Relaxed surfaces of Co5Al (P-62m)

Miller indices refer to the conventional cell with roughly a = 4.4 Å, c = 4.1 Å. A slab's termination, or an adsorbate's site, needn't be the most stable one. Unless it was free, the lattice is the bulk crystal's, which may come from another functional.

A (0001) slab (3 Al and 15 Co atoms, net moment 23.2 μB), relaxed in RPBE with the first 9 atoms held:
18
Lattice="4.3993 0 0 -2.1997 3.8099 0 0 0 24.3713" pbc="T T F"
Al 0 0 5.542
Co 2.2 1.27 5.85
Co 0 2.54 5.85
Co 1.449 0 7.818
Co -0.724 1.255 7.818
Co 1.475 2.555 7.818
Al 0 0 9.901
Co 2.2 1.27 9.901
Co 0 2.54 9.901
Co 1.479 0 11.969
Co -0.739 1.281 11.969
Co 1.46 2.529 11.969
Al 0 0 14.034
Co 2.2 1.27 14.052
Co 0 2.54 14.052
Co 1.479 0 16.07
Co -0.74 1.281 16.07
Co 1.46 2.529 16.07

A (0001) slab with H added as an adsorbate (9 Al, 45 Co and 1 H atoms, net moment 66.5 μB), relaxed in RPBE with the first 27 atoms held:
55
Lattice="0 7.6199 0 -6.599 3.8099 0 0 0 24.3713" pbc="T T F"
Al 0 0 5.542
Al -2.2 3.81 5.542
Al -4.399 7.62 5.542
Co -2.2 1.27 5.85
Co -4.399 2.54 5.85
Co 0 2.54 5.85
Co -4.399 5.08 5.85
Co 0 5.08 5.85
Co -2.2 6.35 5.85
Co -0.724 1.255 7.818
Co -2.924 2.555 7.818
Co -5.15 3.81 7.818
Co -0.751 3.81 7.818
Co -2.924 5.065 7.818
Co -5.124 6.365 7.818
Co -0.724 6.365 7.818
Co -2.95 7.62 7.818
Co -5.124 8.875 7.818
Al 0 0 9.901
Co -2.2 1.27 9.901
Co -4.399 2.54 9.901
Co 0 2.54 9.901
Al -2.2 3.81 9.901
Co -4.399 5.08 9.901
Co 0 5.08 9.901
Co -2.2 6.35 9.901
Al -4.399 7.62 9.901
Co -0.741 1.284 11.965
Co -2.944 2.52 11.959
Co -5.116 3.81 11.965
Co -0.71 3.81 11.959
Co -2.944 5.1 11.959
Co -5.143 6.332 11.962
Co -0.741 6.336 11.965
Co -2.913 7.62 11.962
Co -5.143 8.907 11.962
Al 0 0 14.038
Co -2.196 1.272 14.046
Co -4.399 2.544 14.046
Co -0.004 2.538 14.046
Al -2.2 3.81 14.004
Co -4.399 5.076 14.046
Co -0.004 5.082 14.046
Co -2.196 6.348 14.046
Al -4.399 7.62 14.005
Co -2.935 2.537 16.045
Co -0.729 3.81 16.045
Co -2.935 5.083 16.045
Co -5.132 6.35 16.046
Co -2.933 7.62 16.046
Co -5.132 8.89 16.046
Co -0.744 1.289 16.091
Co -5.111 3.81 16.091
Co -0.744 6.331 16.091
H 0 0 17.042

A (0001) slab with H added as an adsorbate (9 Al, 45 Co and 1 H atoms, net moment 66.2 μB), relaxed in RPBE with the first 27 atoms held:
55
Lattice="0 7.6199 0 -6.599 3.8099 0 0 0 24.3713" pbc="T T F"
Al 0 0 5.542
Al -2.2 3.81 5.542
Al -4.399 7.62 5.542
Co -2.2 1.27 5.85
Co -4.399 2.54 5.85
Co 0 2.54 5.85
Co -4.399 5.08 5.85
Co 0 5.08 5.85
Co -2.2 6.35 5.85
Co -0.724 1.255 7.818
Co -2.924 2.555 7.818
Co -5.15 3.81 7.818
Co -0.751 3.81 7.818
Co -2.924 5.065 7.818
Co -5.124 6.365 7.818
Co -0.724 6.365 7.818
Co -2.95 7.62 7.818
Co -5.124 8.875 7.818
Al 0 0 9.901
Co -2.2 1.27 9.901
Co -4.399 2.54 9.901
Co 0 2.54 9.901
Al -2.2 3.81 9.901
Co -4.399 5.08 9.901
Co 0 5.08 9.901
Co -2.2 6.35 9.901
Al -4.399 7.62 9.901
Co -0.744 1.286 11.964
Co -2.946 2.517 11.958
Co -5.114 3.809 11.964
Co -0.714 3.811 11.956
Co -2.942 5.097 11.956
Co -5.142 6.333 11.963
Co -0.744 6.332 11.962
Co -2.917 7.619 11.965
Co -5.141 8.903 11.965
Co -2.199 1.269 14.044
Co -4.401 2.54 14.044
Co -0.002 2.535 14.038
Al -2.203 3.805 14.004
Co -4.402 5.076 14.038
Co -0.003 5.075 14.041
Co -2.203 6.345 14.041
Al -4.404 7.611 14.028
Al -0.003 7.615 14.027
Co -2.944 2.52 16.04
Co -0.732 3.807 16.041
Co -2.936 5.08 16.041
Co -2.924 7.613 16.047
Co -5.143 8.894 16.047
Co -0.751 1.27 16.07
Co -5.123 3.795 16.07
Co -5.137 6.342 16.094
Co -0.75 6.321 16.055
H -5.882 5.051 17.015

A (0001) slab with H added as an adsorbate (9 Al, 45 Co and 1 H atoms, net moment 66.3 μB), relaxed in RPBE with the first 27 atoms held:
55
Lattice="0 7.6199 0 -6.599 3.8099 0 0 0 24.3713" pbc="T T F"
Al 0 0 5.542
Al -2.2 3.81 5.542
Al -4.399 7.62 5.542
Co -2.2 1.27 5.85
Co -4.399 2.54 5.85
Co 0 2.54 5.85
Co -4.399 5.08 5.85
Co 0 5.08 5.85
Co -2.2 6.35 5.85
Co -0.724 1.255 7.818
Co -2.924 2.555 7.818
Co -5.15 3.81 7.818
Co -0.751 3.81 7.818
Co -2.924 5.065 7.818
Co -5.124 6.365 7.818
Co -0.724 6.365 7.818
Co -2.95 7.62 7.818
Co -5.124 8.875 7.818
Al 0 0 9.901
Co -2.2 1.27 9.901
Co -4.399 2.54 9.901
Co 0 2.54 9.901
Al -2.2 3.81 9.901
Co -4.399 5.08 9.901
Co 0 5.08 9.901
Co -2.2 6.35 9.901
Al -4.399 7.62 9.901
Co -0.742 1.286 11.961
Co -2.943 2.524 11.961
Co -5.115 3.81 11.962
Co -0.714 3.81 11.963
Co -2.942 5.095 11.962
Co -5.141 6.334 11.962
Co -0.743 6.333 11.963
Co -2.914 7.619 11.961
Co -5.142 8.907 11.963
Al -0.001 0.004 14.022
Co -2.2 1.27 14.033
Co -4.396 2.54 14.045
Co -0.002 2.537 14.045
Al -2.202 3.807 14.022
Co -4.399 5.08 14.044
Co 0 5.08 14.041
Co -2.201 6.353 14.045
Al -4.395 7.619 14.022
Co -5.12 3.813 16.046
Co -0.713 3.815 16.049
Co -2.942 5.089 16.046
Co -5.136 6.338 16.046
Co -0.739 6.33 16.049
Co -5.147 8.905 16.049
Co -0.735 1.28 16.078
Co -2.941 2.533 16.078
Co -2.923 7.616 16.078
H -2.2 1.27 17.046
